Relaxed structures from a DFT study of interstitial N at the (112)[1-10] symmetric tilt grain boundary in C11b WSi2

They can include metastable forms and reference structures, such as a clean host or a free molecule. Learned potentials proposed many of the starting structures, and made any amorphous part.

A periodic cell (NSi112W56), relaxed in r2SCAN with the first 20 atoms held:
169
Lattice="9.0838 0 0 4.5419 9.0292 0 0 0 28.2656" pbc="T T T"
W 1.135 0.499 0
W 5.677 0.499 0
W 5.677 5.014 0
W 10.219 5.014 0
Si 3.406 3.992 1.119
Si 7.948 3.992 1.119
Si 7.948 8.506 1.119
Si 12.49 8.506 1.119
Si 5.677 2.716 1.341
Si 10.219 2.716 1.341
Si 5.677 7.231 1.341
Si 10.219 7.231 1.341
Si 5.677 2.716 26.925
Si 10.219 2.716 26.925
Si 5.677 7.231 26.925
Si 10.219 7.231 26.925
Si 3.406 3.992 27.147
Si 7.948 3.992 27.147
Si 7.948 8.506 27.147
Si 12.49 8.506 27.147
W 3.418 1.675 2.207
W 7.96 1.675 2.207
W 3.418 6.19 2.209
W 7.96 6.19 2.207
Si 1.147 0.536 2.756
Si 5.69 0.535 2.756
Si 5.689 5.05 2.755
Si 10.231 5.05 2.757
Si 3.423 3.938 3.552
Si 7.965 3.938 3.55
Si 7.965 8.453 3.55
Si 12.506 8.452 3.551
W 5.696 2.8 4.089
W 10.236 2.8 4.09
W 5.694 7.316 4.089
W 10.237 7.315 4.09
Si 3.427 1.679 4.751
Si 7.968 1.678 4.751
Si 3.426 6.193 4.753
Si 7.969 6.193 4.75
Si 1.159 0.538 5.411
Si 5.7 0.536 5.412
Si 5.7 5.051 5.408
Si 10.243 5.051 5.415
W 3.432 3.937 6.095
W 7.973 3.937 6.093
W 12.515 8.45 6.1
W 7.975 8.451 6.092
Si 5.704 2.812 6.702
Si 10.248 2.815 6.708
Si 5.705 7.33 6.702
Si 10.247 7.326 6.707
Si 3.435 1.678 7.402
Si 7.981 1.673 7.402
Si 3.436 6.188 7.406
Si 7.982 6.191 7.4
W 5.71 0.549 8.011
W 1.169 0.552 8.007
W 5.704 5.068 8.006
W 10.258 5.069 8.017
Si 3.436 3.956 8.707
Si 7.982 3.95 8.684
Si 7.987 8.467 8.69
Si 12.525 8.463 8.707
Si 5.712 2.801 9.339
Si 5.725 7.335 9.338
Si 10.253 2.809 9.362
Si 10.252 7.324 9.36
W 3.439 1.695 10.01
W 7.987 1.684 10.007
W 7.995 6.193 9.997
W 3.45 6.207 10.066
Si 5.678 5.069 10.525
Si 5.726 0.548 10.563
Si 1.178 0.552 10.567
Si 10.262 5.067 10.574
Si 8.023 3.915 11.289
Si 7.994 8.489 11.324
Si 3.432 3.934 11.39
Si 12.557 8.467 11.401
W 5.802 7.365 11.844
W 5.721 2.754 11.863
W 10.228 2.811 11.923
W 10.237 7.348 11.902
Si 3.417 1.786 12.785
Si 7.964 1.771 12.804
Si 6.14 4.957 12.799
Si 8.053 6.357 12.798
Si 3.443 6.303 12.883
Si 1.131 0.489 13.011
Si 5.672 0.494 13.011
Si 10.266 5.023 13.006
N 4.764 5.367 13.728
W 3.217 3.958 14.137
W 7.93 8.526 14.14
W 7.975 4.007 14.162
W 12.414 8.53 14.18
Si 5.715 5.1 15.2
Si 1.074 0.518 15.253
Si 5.638 0.537 15.258
Si 10.15 5.043 15.264
Si 3.361 1.799 15.487
Si 7.911 1.801 15.497
Si 7.911 6.325 15.498
Si 3.279 6.345 15.621
W 5.635 2.864 16.345
W 10.182 2.844 16.36
W 5.622 7.363 16.386
W 10.155 7.374 16.379
Si 3.376 3.995 16.902
Si 7.908 3.984 16.911
Si 7.888 8.507 16.91
Si 12.444 8.515 16.929
Si 1.094 0.588 17.703
Si 5.629 0.597 17.697
Si 5.62 5.1 17.692
Si 10.174 5.095 17.707
W 3.366 1.722 18.249
W 7.904 6.233 18.247
W 7.904 1.724 18.252
W 3.359 6.237 18.275
Si 5.638 2.845 18.9
Si 10.182 2.84 18.906
Si 5.64 7.355 18.917
Si 10.171 7.361 18.916
Si 3.369 3.98 19.568
Si 7.909 3.982 19.567
Si 7.911 8.497 19.566
Si 12.451 8.498 19.575
W 1.101 0.58 20.253
W 5.643 0.581 20.252
W 5.643 5.093 20.251
W 10.183 5.092 20.254
Si 3.374 1.7 20.863
Si 7.916 1.701 20.864
Si 3.372 6.214 20.874
Si 7.915 6.213 20.863
Si 5.648 2.837 21.555
Si 10.19 2.836 21.557
Si 5.648 7.351 21.559
Si 10.19 7.351 21.559
W 3.379 3.955 22.172
W 7.92 3.956 22.172
W 7.921 8.471 22.171
W 12.463 8.471 22.175
Si 1.111 0.555 22.852
Si 5.652 0.555 22.851
Si 5.653 5.068 22.852
Si 10.194 5.069 22.853
Si 3.385 1.693 23.514
Si 7.927 1.694 23.515
Si 3.385 6.207 23.516
Si 7.927 6.208 23.514
W 5.659 2.812 24.175
W 10.201 2.812 24.175
W 5.659 7.327 24.175
W 10.201 7.327 24.175
Si 3.389 3.948 24.715
Si 7.931 3.948 24.714
Si 7.931 8.463 24.714
Si 12.473 8.463 24.715
Si 1.123 0.544 25.507
Si 5.665 0.544 25.507
Si 5.665 5.058 25.507
Si 10.207 5.058 25.507
W 3.395 1.68 26.059
W 7.937 1.68 26.06
W 3.395 6.195 26.059
W 7.937 6.195 26.059

A periodic cell (NSi112W56), relaxed in r2SCAN with the first 20 atoms held:
169
Lattice="9.0838 0 0 4.5419 9.0292 0 0 0 28.2656" pbc="T T T"
W 1.135 0.499 0
W 5.677 0.499 0
W 5.677 5.014 0
W 10.219 5.014 0
Si 3.406 3.992 1.119
Si 7.948 3.992 1.119
Si 7.948 8.506 1.119
Si 12.49 8.506 1.119
Si 5.677 2.716 1.341
Si 10.219 2.716 1.341
Si 5.677 7.231 1.341
Si 10.219 7.231 1.341
Si 5.677 2.716 26.925
Si 10.219 2.716 26.925
Si 5.677 7.231 26.925
Si 10.219 7.231 26.925
Si 3.406 3.992 27.147
Si 7.948 3.992 27.147
Si 7.948 8.506 27.147
Si 12.49 8.506 27.147
W 3.406 1.673 2.2
W 7.948 1.673 2.206
W 3.406 6.187 2.205
W 7.948 6.186 2.205
Si 1.134 0.531 2.749
Si 5.678 0.531 2.749
Si 5.678 5.047 2.751
Si 10.218 5.047 2.751
Si 3.406 3.936 3.544
Si 7.948 3.932 3.548
Si 7.948 8.444 3.541
Si 12.49 8.447 3.549
W 5.677 2.794 4.085
W 10.219 2.794 4.085
W 5.676 7.309 4.085
W 10.22 7.31 4.085
Si 3.406 1.67 4.729
Si 7.948 1.671 4.747
Si 3.406 6.188 4.745
Si 7.948 6.184 4.742
Si 1.135 0.528 5.401
Si 5.676 0.528 5.401
Si 5.676 5.044 5.406
Si 10.219 5.044 5.406
W 3.406 3.932 6.077
W 7.947 3.925 6.09
W 7.947 8.434 6.073
W 12.489 8.442 6.098
Si 5.678 2.806 6.696
Si 10.217 2.807 6.696
Si 5.676 7.316 6.701
Si 10.219 7.316 6.701
Si 3.405 1.666 7.321
Si 7.947 1.664 7.392
Si 3.406 6.172 7.4
Si 7.947 6.169 7.387
W 1.126 0.537 8.007
W 5.685 0.537 8.007
W 5.682 5.066 8.012
W 10.212 5.066 8.012
Si 3.405 3.925 8.688
Si 7.947 3.94 8.692
Si 7.947 8.4 8.656
Si 12.489 8.458 8.693
Si 5.675 2.806 9.323
Si 10.219 2.806 9.323
Si 5.676 7.312 9.365
Si 10.219 7.313 9.365
W 3.405 1.588 9.83
W 7.947 1.69 10.025
W 7.947 6.188 10.02
W 3.405 6.165 10.052
Si 1.125 0.525 10.567
Si 5.686 0.525 10.567
Si 5.677 5.049 10.564
Si 10.217 5.049 10.564
Si 7.947 8.457 11.309
Si 7.947 3.956 11.356
Si 12.489 8.476 11.363
N 3.405 2.555 11.579
Si 3.404 4.297 11.696
W 5.695 2.804 11.91
W 10.199 2.804 11.91
W 5.667 7.332 11.924
W 10.227 7.332 11.924
Si 7.948 1.81 12.783
Si 7.948 6.32 12.791
Si 1.167 0.509 13.009
Si 5.645 0.509 13.01
Si 5.712 5.036 13.027
Si 10.183 5.036 13.027
Si 3.406 6.411 12.95
Si 3.407 1.877 13.201
W 7.948 4.038 14.132
W 7.947 8.564 14.136
W 12.49 8.605 14.165
W 3.407 4.113 14.319
Si 1.119 0.579 15.268
Si 5.693 0.579 15.268
Si 5.671 5.089 15.278
Si 10.226 5.089 15.278
Si 7.948 1.849 15.507
Si 7.948 6.339 15.5
Si 3.406 6.385 15.547
Si 3.406 1.834 15.649
W 5.675 2.881 16.39
W 10.22 2.881 16.39
W 5.681 7.404 16.37
W 10.215 7.404 16.37
Si 7.948 4.014 16.923
Si 7.948 8.518 16.931
Si 12.49 8.537 16.933
Si 3.406 4.029 16.981
Si 1.13 0.608 17.719
Si 5.682 0.608 17.719
Si 5.681 5.129 17.72
Si 10.215 5.129 17.72
W 3.406 1.742 18.269
W 7.948 1.746 18.26
W 3.406 6.266 18.274
W 7.948 6.26 18.251
Si 5.68 2.864 18.927
Si 10.215 2.864 18.927
Si 5.678 7.379 18.92
Si 10.218 7.379 18.92
Si 3.406 4.002 19.596
Si 7.948 4.001 19.581
Si 7.948 8.512 19.584
Si 12.49 8.518 19.585
W 1.137 0.598 20.262
W 5.675 0.598 20.262
W 5.678 5.112 20.262
W 10.218 5.112 20.262
Si 3.406 1.712 20.887
Si 7.948 1.715 20.877
Si 3.406 6.232 20.88
Si 7.948 6.229 20.876
Si 5.678 2.852 21.57
Si 10.218 2.852 21.57
Si 5.677 7.366 21.569
Si 10.219 7.366 21.569
W 3.406 3.97 22.182
W 7.948 3.97 22.179
W 7.948 8.483 22.179
W 12.49 8.484 22.18
Si 1.135 0.565 22.862
Si 5.678 0.565 22.862
Si 5.677 5.08 22.863
Si 10.219 5.08 22.863
Si 3.406 1.702 23.524
Si 7.948 1.703 23.522
Si 3.406 6.218 23.524
Si 7.948 6.217 23.522
W 5.677 2.82 24.181
W 10.219 2.82 24.181
W 5.677 7.335 24.181
W 10.219 7.335 24.181
Si 3.406 3.955 24.721
Si 7.948 3.955 24.719
Si 7.948 8.469 24.72
Si 12.49 8.47 24.72
Si 1.135 0.548 25.514
Si 5.677 0.548 25.514
Si 5.677 5.062 25.514
Si 10.219 5.062 25.514
W 3.406 1.683 26.064
W 7.948 1.683 26.063
W 3.406 6.198 26.064
W 7.948 6.198 26.063

A periodic cell (NSi112W56), relaxed in r2SCAN with the first 20 atoms held:
169
Lattice="9.0838 0 0 4.5419 9.0292 0 0 0 28.2656" pbc="T T T"
W 1.135 0.499 0
W 5.677 0.499 0
W 5.677 5.014 0
W 10.219 5.014 0
Si 3.406 3.992 1.119
Si 7.948 3.992 1.119
Si 7.948 8.506 1.119
Si 12.49 8.506 1.119
Si 5.677 2.716 1.341
Si 10.219 2.716 1.341
Si 5.677 7.231 1.341
Si 10.219 7.231 1.341
Si 5.677 2.716 26.925
Si 10.219 2.716 26.925
Si 5.677 7.231 26.925
Si 10.219 7.231 26.925
Si 3.406 3.992 27.147
Si 7.948 3.992 27.147
Si 7.948 8.506 27.147
Si 12.49 8.506 27.147
W 3.406 1.677 2.212
W 7.948 1.677 2.213
W 3.406 6.192 2.213
W 7.948 6.192 2.213
Si 1.135 0.541 2.762
Si 5.677 0.541 2.761
Si 5.677 5.055 2.761
Si 10.219 5.055 2.762
Si 3.406 3.943 3.556
Si 7.948 3.943 3.557
Si 7.947 8.458 3.557
Si 12.489 8.458 3.556
W 5.677 2.808 4.1
W 10.218 2.808 4.101
W 5.677 7.322 4.099
W 10.218 7.322 4.099
Si 3.405 1.687 4.757
Si 7.948 1.687 4.758
Si 3.405 6.202 4.758
Si 7.948 6.202 4.757
Si 1.134 0.547 5.422
Si 5.676 0.546 5.419
Si 5.676 5.062 5.42
Si 10.218 5.061 5.422
W 7.948 3.95 6.109
W 3.404 3.95 6.108
W 7.947 8.464 6.106
W 12.489 8.464 6.106
Si 5.676 2.827 6.712
Si 10.218 2.827 6.717
Si 5.676 7.343 6.715
Si 10.218 7.343 6.713
Si 3.405 1.691 7.411
Si 7.947 1.69 7.414
Si 3.405 6.204 7.409
Si 7.947 6.205 7.406
W 1.133 0.57 8.032
W 5.677 0.569 8.024
W 5.676 5.087 8.028
W 10.218 5.087 8.037
Si 3.405 3.968 8.708
Si 7.946 3.969 8.707
Si 7.95 8.487 8.71
Si 12.491 8.487 8.706
Si 5.679 2.834 9.364
Si 10.212 2.826 9.381
Si 5.678 7.34 9.357
Si 10.218 7.342 9.352
W 3.4 1.713 10.026
W 7.947 1.706 10.04
W 3.416 6.236 10.042
W 7.94 6.232 10.037
Si 1.177 0.563 10.577
Si 5.662 0.57 10.56
Si 5.669 5.102 10.576
Si 10.219 5.087 10.579
Si 3.386 3.971 11.375
Si 7.944 3.978 11.357
Si 7.953 8.502 11.387
Si 12.464 8.482 11.36
W 10.205 2.809 11.94
W 5.649 2.859 11.898
W 10.218 7.339 11.896
W 5.71 7.336 11.963
Si 8.004 6.27 12.747
Si 3.399 1.768 12.798
Si 7.809 1.854 12.799
Si 3.386 6.327 12.802
Si 0.735 0.538 12.968
Si 5.658 0.545 12.981
Si 5.666 5.036 13.015
Si 10.235 5.027 13.014
W 3.406 4.019 14.133
W 7.936 4.024 14.133
W 8.233 8.443 14.133
N 6.197 8.515 14.133
W 12.232 8.614 14.133
Si 0.735 0.538 15.297
Si 5.658 0.546 15.285
Si 5.666 5.036 15.251
Si 10.235 5.028 15.252
Si 3.398 1.768 15.468
Si 7.808 1.855 15.466
Si 3.385 6.327 15.464
Si 8.003 6.271 15.519
W 10.205 2.81 16.326
W 5.709 7.337 16.304
W 5.648 2.86 16.368
W 10.217 7.339 16.37
Si 3.386 3.971 16.892
Si 7.943 3.978 16.909
Si 7.952 8.502 16.879
Si 12.463 8.483 16.906
Si 1.176 0.564 17.689
Si 5.662 0.571 17.706
Si 5.668 5.102 17.69
Si 10.218 5.088 17.687
W 3.399 1.714 18.24
W 7.947 1.707 18.226
W 3.416 6.236 18.224
W 7.94 6.232 18.229
Si 5.678 2.834 18.902
Si 10.212 2.826 18.885
Si 5.678 7.341 18.909
Si 10.218 7.342 18.914
Si 3.404 3.969 19.558
Si 7.945 3.97 19.559
Si 7.949 8.488 19.556
Si 12.49 8.488 19.56
W 1.132 0.571 20.234
W 5.676 0.57 20.241
W 5.675 5.087 20.238
W 10.217 5.087 20.229
Si 3.405 1.692 20.856
Si 7.946 1.69 20.852
Si 3.405 6.204 20.858
Si 7.946 6.205 20.86
Si 10.218 2.828 21.549
Si 5.675 2.828 21.554
Si 5.676 7.343 21.551
Si 10.217 7.343 21.552
W 3.404 3.951 22.158
W 7.947 3.951 22.157
W 7.946 8.465 22.16
W 12.488 8.464 22.16
Si 1.134 0.547 22.844
Si 5.676 0.547 22.847
Si 5.676 5.063 22.846
Si 10.218 5.062 22.844
Si 3.405 1.688 23.509
Si 7.947 1.688 23.508
Si 3.405 6.203 23.508
Si 7.947 6.203 23.509
W 5.676 2.808 24.166
W 10.218 2.809 24.165
W 5.676 7.323 24.167
W 10.218 7.323 24.167
Si 3.405 3.944 24.71
Si 7.947 3.943 24.71
Si 7.947 8.459 24.709
Si 12.489 8.459 24.71
Si 1.135 0.541 25.503
Si 5.677 0.541 25.505
Si 5.677 5.056 25.504
Si 10.218 5.055 25.504
W 3.406 1.677 26.054
W 7.948 1.677 26.053
W 3.406 6.192 26.053
W 7.948 6.192 26.053

A slab (NSi112W56), relaxed in r2SCAN with the first 20 atoms held:
169
Lattice="9.0838 0 0 4.5419 9.0292 0 0 0 40.47" pbc="T T F"
Si 5.676 2.762 17.906
Si 10.218 2.762 17.906
Si 5.676 7.276 17.906
Si 10.218 7.276 17.906
Si 3.405 4.038 18.129
Si 7.947 4.038 18.129
Si 7.947 8.552 18.129
Si 12.489 8.552 18.129
W 1.134 0.542 19.252
W 5.676 0.542 19.252
W 5.676 5.057 19.252
W 10.218 5.057 19.252
Si 3.405 4.036 20.371
Si 7.947 4.036 20.371
Si 7.947 8.551 20.371
Si 12.489 8.551 20.371
Si 5.676 2.761 20.596
Si 10.218 2.761 20.596
Si 5.676 7.275 20.596
Si 10.218 7.275 20.596
Si 3.405 2.214 6.5
Si 7.947 2.214 6.5
Si 3.405 6.728 6.501
Si 7.947 6.728 6.501
W 5.676 2.813 7.373
W 10.217 2.813 7.373
W 5.676 7.328 7.373
W 10.217 7.328 7.373
Si 3.405 4.011 7.985
Si 7.947 4.011 7.985
Si 7.947 8.525 7.985
Si 12.489 8.525 7.985
Si 1.134 0.601 8.484
Si 5.676 0.601 8.484
Si 5.676 5.116 8.484
Si 10.218 5.116 8.484
W 3.405 1.74 9.261
W 7.947 1.74 9.261
W 3.405 6.255 9.261
W 7.947 6.255 9.261
Si 5.676 2.853 9.884
Si 10.218 2.853 9.884
Si 5.676 7.368 9.884
Si 10.218 7.368 9.884
Si 3.405 3.996 10.536
Si 7.947 3.996 10.536
Si 7.947 8.511 10.536
Si 12.489 8.511 10.536
W 1.134 0.605 11.209
W 5.676 0.605 11.209
W 5.676 5.119 11.209
W 10.218 5.119 11.209
Si 3.405 1.729 11.84
Si 7.947 1.729 11.84
Si 3.405 6.243 11.84
Si 7.947 6.243 11.84
Si 5.676 2.862 12.527
Si 10.218 2.862 12.527
Si 5.676 7.376 12.527
Si 10.218 7.376 12.527
W 3.405 3.992 13.15
W 7.947 3.992 13.15
W 7.947 8.507 13.15
W 12.489 8.507 13.15
Si 1.134 0.593 13.814
Si 5.676 0.593 13.814
Si 5.676 5.108 13.813
Si 10.218 5.108 13.813
Si 3.405 1.728 14.491
Si 7.947 1.728 14.491
Si 3.405 6.243 14.491
Si 7.947 6.243 14.491
W 5.676 2.853 15.15
W 10.218 2.853 15.15
W 5.676 7.368 15.15
W 10.218 7.368 15.15
Si 3.405 3.989 15.691
Si 7.947 3.989 15.691
Si 7.947 8.503 15.692
Si 12.489 8.503 15.692
Si 1.134 0.586 16.48
Si 5.676 0.586 16.48
Si 5.676 5.101 16.48
Si 10.218 5.101 16.48
W 3.405 1.722 17.039
W 7.947 1.722 17.039
W 3.405 6.237 17.039
W 7.947 6.237 17.039
W 3.407 1.721 21.464
W 7.949 1.721 21.464
W 3.407 6.236 21.464
W 7.949 6.236 21.465
Si 1.136 0.585 22.018
Si 5.678 0.585 22.018
Si 5.678 5.099 22.018
Si 10.22 5.099 22.018
Si 3.408 3.987 22.808
Si 7.95 3.987 22.809
Si 7.95 8.501 22.809
Si 12.492 8.502 22.809
W 5.679 2.852 23.353
W 10.221 2.851 23.353
W 5.679 7.366 23.352
W 10.221 7.366 23.353
Si 3.408 1.729 24.011
Si 7.95 1.73 24.009
Si 3.408 6.244 24.01
Si 7.95 6.245 24.012
Si 1.139 0.592 24.684
Si 5.679 0.592 24.684
Si 5.68 5.106 24.683
Si 10.222 5.106 24.684
W 3.409 3.992 25.355
W 7.951 3.993 25.356
W 7.951 8.506 25.354
W 12.493 8.507 25.355
Si 5.68 2.869 25.974
Si 10.222 2.869 25.976
Si 5.681 7.385 25.976
Si 10.222 7.384 25.976
Si 3.41 1.731 26.663
Si 7.951 1.73 26.656
Si 3.41 6.246 26.656
Si 7.951 6.247 26.661
W 1.141 0.613 27.294
W 5.679 0.612 27.293
W 5.682 5.126 27.293
W 10.223 5.126 27.297
Si 3.41 4.001 27.955
Si 7.953 4.002 27.959
Si 7.952 8.518 27.958
Si 12.494 8.519 27.956
Si 5.685 2.864 28.621
Si 10.221 2.86 28.623
Si 5.684 7.379 28.619
Si 10.221 7.378 28.619
W 3.412 6.256 29.249
W 3.41 1.746 29.268
W 7.955 1.736 29.264
W 7.953 6.258 29.262
Si 1.143 0.619 29.933
Si 5.679 0.613 29.924
Si 5.683 5.139 29.924
Si 10.224 5.138 29.932
Si 3.416 4 30.577
Si 7.952 4.001 30.565
Si 7.949 8.505 30.592
Si 12.497 8.493 30.583
W 5.696 2.876 31.202
W 10.202 2.882 31.225
W 5.69 7.395 31.203
W 10.215 7.387 31.2
Si 7.935 1.701 31.921
Si 3.427 1.755 31.984
Si 3.412 6.269 31.957
Si 7.961 6.253 32.027
Si 1.145 0.646 32.526
Si 5.683 0.625 32.505
Si 10.265 5.143 32.513
Si 5.696 5.153 32.489
W 3.424 4.006 33.062
W 12.49 8.447 33.094
W 7.955 8.483 33.096
W 7.984 3.855 33.182
Si 10.455 3.038 33.914
Si 5.627 3.283 33.91
Si 10.217 7.802 33.943
Si 5.686 7.829 33.953
N 8.906 3.141 34.622

A slab (NSi112W56), relaxed in r2SCAN with the first 20 atoms held:
169
Lattice="9.0838 0 0 4.5419 9.0292 0 0 0 40.47" pbc="T T F"
Si 5.676 2.762 17.906
Si 10.218 2.762 17.906
Si 5.676 7.276 17.906
Si 10.218 7.276 17.906
Si 3.405 4.038 18.129
Si 7.947 4.038 18.129
Si 7.947 8.552 18.129
Si 12.489 8.552 18.129
W 1.134 0.542 19.252
W 5.676 0.542 19.252
W 5.676 5.057 19.252
W 10.218 5.057 19.252
Si 3.405 4.036 20.371
Si 7.947 4.036 20.371
Si 7.947 8.551 20.371
Si 12.489 8.551 20.371
Si 5.676 2.761 20.596
Si 10.218 2.761 20.596
Si 5.676 7.275 20.596
Si 10.218 7.275 20.596
Si 3.405 2.213 6.5
Si 7.947 2.214 6.5
Si 3.405 6.728 6.5
Si 7.947 6.728 6.5
W 5.676 2.813 7.373
W 10.218 2.813 7.373
W 5.676 7.328 7.373
W 10.218 7.328 7.373
Si 3.405 4.011 7.985
Si 7.947 4.011 7.985
Si 7.947 8.525 7.985
Si 12.489 8.525 7.985
Si 1.134 0.601 8.484
Si 5.676 0.601 8.484
Si 5.676 5.116 8.484
Si 10.218 5.116 8.484
W 3.405 1.74 9.261
W 7.947 1.74 9.261
W 3.405 6.255 9.261
W 7.947 6.255 9.261
Si 5.676 2.853 9.884
Si 10.218 2.853 9.884
Si 5.676 7.367 9.884
Si 10.218 7.367 9.884
Si 3.405 3.996 10.536
Si 7.947 3.996 10.536
Si 7.947 8.511 10.536
Si 12.489 8.511 10.536
W 1.135 0.605 11.209
W 5.676 0.605 11.209
W 5.676 5.119 11.209
W 10.218 5.119 11.209
Si 3.405 1.729 11.84
Si 7.947 1.729 11.84
Si 3.405 6.243 11.84
Si 7.947 6.243 11.84
Si 5.676 2.862 12.527
Si 10.218 2.862 12.527
Si 5.676 7.376 12.527
Si 10.218 7.376 12.527
W 3.405 3.992 13.15
W 7.947 3.992 13.15
W 7.947 8.507 13.15
W 12.489 8.507 13.15
Si 1.134 0.593 13.813
Si 5.676 0.593 13.813
Si 5.676 5.108 13.813
Si 10.218 5.108 13.813
Si 3.405 1.728 14.491
Si 7.947 1.728 14.491
Si 3.405 6.243 14.491
Si 7.947 6.243 14.491
W 5.676 2.853 15.15
W 10.218 2.853 15.15
W 5.676 7.368 15.15
W 10.218 7.368 15.15
Si 3.405 3.989 15.691
Si 7.947 3.989 15.691
Si 7.947 8.503 15.691
Si 12.489 8.503 15.691
Si 1.134 0.586 16.48
Si 5.676 0.586 16.48
Si 5.676 5.101 16.48
Si 10.218 5.101 16.48
W 3.405 1.722 17.039
W 7.947 1.722 17.039
W 3.405 6.237 17.039
W 7.947 6.237 17.039
W 3.404 1.721 21.464
W 7.946 1.721 21.464
W 3.404 6.236 21.465
W 7.946 6.236 21.464
Si 1.133 0.585 22.018
Si 5.675 0.585 22.018
Si 5.675 5.1 22.018
Si 10.217 5.1 22.018
Si 3.403 3.988 22.809
Si 7.945 3.987 22.808
Si 7.945 8.502 22.809
Si 12.487 8.502 22.808
W 5.674 2.852 23.353
W 10.216 2.852 23.353
W 5.674 7.367 23.352
W 10.216 7.367 23.353
Si 3.403 1.731 24.009
Si 7.945 1.73 24.011
Si 3.403 6.246 24.012
Si 7.945 6.245 24.01
Si 1.131 0.593 24.684
Si 5.674 0.593 24.683
Si 5.673 5.108 24.683
Si 10.215 5.107 24.684
W 3.402 3.994 25.356
W 7.944 3.993 25.355
W 7.944 8.508 25.355
W 12.486 8.507 25.354
Si 5.673 2.87 25.974
Si 10.214 2.87 25.976
Si 5.672 7.386 25.976
Si 10.215 7.385 25.976
Si 3.402 1.732 26.656
Si 7.943 1.732 26.663
Si 3.402 6.249 26.661
Si 7.943 6.247 26.656
W 1.129 0.615 27.294
W 5.674 0.614 27.293
W 5.672 5.128 27.292
W 10.215 5.128 27.297
Si 3.401 4.004 27.959
Si 7.944 4.003 27.954
Si 7.943 8.521 27.955
Si 12.485 8.52 27.958
Si 5.669 2.866 28.621
Si 10.216 2.862 28.623
Si 5.669 7.381 28.619
Si 10.216 7.38 28.619
W 7.942 6.258 29.249
W 3.4 1.738 29.264
W 7.944 1.748 29.268
W 3.402 6.259 29.261
Si 1.127 0.621 29.934
Si 5.675 0.615 29.924
Si 5.671 5.141 29.924
Si 10.215 5.141 29.932
Si 3.402 4.003 30.565
Si 7.939 4.002 30.577
Si 7.94 8.495 30.583
Si 12.489 8.507 30.591
W 5.659 2.878 31.201
W 10.237 2.885 31.224
W 5.665 7.397 31.203
W 10.223 7.389 31.199
Si 3.42 1.703 31.921
Si 7.927 1.757 31.983
Si 3.393 6.255 32.027
Si 7.943 6.27 31.958
Si 5.671 0.626 32.504
Si 1.126 0.65 32.528
Si 10.173 5.145 32.514
Si 5.658 5.155 32.488
W 7.93 4.008 33.061
W 7.948 8.449 33.093
W 12.483 8.485 33.096
W 3.37 3.856 33.183
Si 9.981 3.034 33.913
Si 5.726 3.288 33.911
Si 10.221 7.801 33.941
Si 5.668 7.829 33.951
N 2.446 3.143 34.621
